Relaxed structures from a DFT study of these cases:
- solid Al(C3H9As)Cl3 (C3H9As has SMILES C[As](C)C); molecular crystal, 2 formula units per primitive cell, hypothetical packing copied from the Ga analogue
- gaseous Al(C3H9As)Cl3 (C3H9As has SMILES C[As](C)C); 2 formula units per primitive cell, hypothetical packing copied from the Ga analogue

They can include metastable forms, forms that only their symmetry keeps from distorting, and reference structures, such as a clean host or a free molecule. Many lattices were held, and may come from another functional.

The crystal (Al(C3H9As)Cl3), relaxed in rev-vdW-DF2 with the lattice free:
{"group": "P2_1/m", "cell": {"a": 6.42, "b": 10.113, "c": 7.827, "beta": 112.64}, "sites": [["Al", "2e", 0.0755, 0.25, 0.0773], ["As", "2e", 0.0613, 0.25, 0.7537], ["C", "2e", 0.2422, 0.75, 0.4394], ["C", "4f", 0.2136, 0.0986, 0.6985], ["Cl", "2e", 0.263, 0.75, 0.9327], ["Cl", "4f", 0.2567, 0.0751, 0.2079], ["H", "2e", 0.2302, 0.75, 0.5757], ["H", "4f", 0.1305, 0.0075, 0.715], ["H", "4f", 0.2058, 0.1081, 0.5562], ["H", "4f", 0.3313, 0.661, 0.4238], ["H", "4f", 0.3898, 0.0987, 0.7975]]}

A free molecule (1 Al, 1 As, 3 C, 3 Cl and 9 H atoms), relaxed in rev-vdW-DF2:
17
pbc="F F F"
H 1.556 1.878 0.682
H 2.457 0.345 0.509
H 1.47 0.639 1.989
H 0.913 -2.348 0.26
H -0.873 -2.36 0.291
H 0.042 -1.852 1.759
H -1.557 1.857 0.735
H -2.442 0.313 0.593
H -1.41 0.62 2.038
Cl 1.743 1.349 -2.881
Cl -0.042 -1.766 -3.169
Cl -1.858 1.326 -2.82
C 1.543 0.804 0.906
C 0.023 -1.846 0.661
C -1.521 0.784 0.958
Al -0.045 0.258 -2.519
As 0 -0.001 0.007

A free molecule (1 Al, 1 As, 3 C, 3 Cl and 9 H atoms), relaxed in rev-vdW-DF2:
17
pbc="F F F"
H -1.612 0.913 1.724
H -1.507 2.009 0.311
H -0.201 2.019 1.551
H 0.747 1.619 -1.796
H 1.941 0.299 -1.596
H 1.901 1.656 -0.413
H 1.731 -0.118 1.874
H 0.461 -1.38 2.071
H 1.759 -1.605 0.857
Cl -2.472 -0.182 -2.612
Cl -0.068 -2.842 -2.209
Cl -2.683 -2.39 0.235
C -0.928 1.397 1.015
C 1.297 1.012 -1.065
C 1.118 -0.867 1.357
Al -1.488 -1.543 -1.307
As 0.003 0.004 0.003
